Relaxed structures: GaSb/In0.625Al0.375As0.875Sb0.125 on GaSb(001)

Each layer is strained to the substrate's lattice, and an alloy is one quasirandom cell.

A superlattice of the two layers (Al9As22Ga24In15Sb26), relaxed in r2SCAN:
96
Lattice="8.6394 0 0 0 8.6394 0 0 0 35.8631" pbc="T T T"
Ga 0.016 4.336 0.731
Ga 4.303 4.337 0.719
Ga 0.015 8.626 0.713
Ga 4.304 8.625 0.702
Sb 6.477 0.003 2.222
Sb 6.476 4.319 2.234
Sb 2.162 4.339 2.271
Sb 2.162 8.623 2.257
Ga 2.161 2.157 3.768
Ga 6.478 2.157 3.761
Ga 2.16 6.485 3.803
Ga 6.478 6.483 3.758
Sb 4.321 2.158 5.301
Sb 8.637 2.158 5.299
Sb 4.33 6.482 5.311
Sb 8.628 6.482 5.31
Ga 4.323 0.002 6.838
Ga 8.636 0.002 6.839
Ga 4.323 4.318 6.835
Ga 8.636 4.318 6.836
Sb 2.161 -0.001 8.368
Sb 6.478 0.001 8.373
Sb 2.161 4.32 8.367
Sb 6.479 4.319 8.372
Ga 2.161 2.159 9.901
Ga 6.478 2.159 9.902
Ga 2.161 6.48 9.904
Ga 6.478 6.48 9.905
Sb 4.321 2.158 11.436
Sb 8.638 2.158 11.429
Sb 0 6.48 11.436
Sb 4.32 6.48 11.443
Ga 4.322 0.003 12.978
Ga 8.637 0.003 12.968
Ga 4.322 4.315 12.972
Ga 8.637 4.315 12.96
Sb 2.154 0.01 14.501
Sb 6.486 0.001 14.513
Sb 2.154 4.306 14.49
Sb 6.486 4.314 14.501
Ga 2.149 6.472 16.002
Ga 6.49 6.47 16.039
Ga 2.151 2.164 16.052
Ga 6.49 2.164 16.053
Sb 4.301 6.465 17.513
Sb 0.001 2.168 17.596
Sb 4.32 2.169 17.559
Sb 0.019 6.467 17.553
In 4.297 4.339 19.307
In 0.025 8.617 19.32
In 4.298 8.616 19.265
In 0.026 4.338 19.356
As 6.457 4.413 20.831
As 6.456 8.537 20.776
As 2.187 4.314 20.916
As 2.189 8.636 20.859
Al 2.197 2.128 22.187
In 6.434 2.131 22.21
Al 2.194 6.501 22.173
Al 6.441 6.5 22.172
As 0.002 6.518 23.38
As 0.115 2.114 23.501
As 4.312 6.516 23.561
As 4.194 2.114 23.68
Al 4.275 4.344 24.859
In 0.05 4.351 24.874
In 0.036 8.596 25.029
Al 4.285 8.601 25.042
As 6.38 0.001 26.401
Sb 6.392 4.307 26.413
Sb 2.257 4.426 26.543
As 2.263 8.533 26.517
In 2.193 2.063 28.044
In 6.446 6.571 28.028
In 6.444 2.06 28.053
Al 2.194 6.601 28.053
As 0.108 6.532 29.406
As 0.002 2.124 29.531
As 4.209 6.53 29.484
As 4.316 2.126 29.611
In 0.043 4.366 30.961
In 4.277 4.368 31.017
In 0.041 8.604 31.05
In 4.28 8.604 31.105
As 6.494 4.449 32.461
As 6.494 8.522 32.531
As 2.144 4.327 32.598
As 2.144 8.638 32.663
Al 2.15 2.174 33.912
In 6.487 2.182 33.861
Al 2.15 6.469 33.916
Al 6.489 6.469 33.896
As 4.321 6.471 35.206
As 8.638 6.471 35.225
As 0.088 2.172 35.296
As 4.23 2.171 35.277
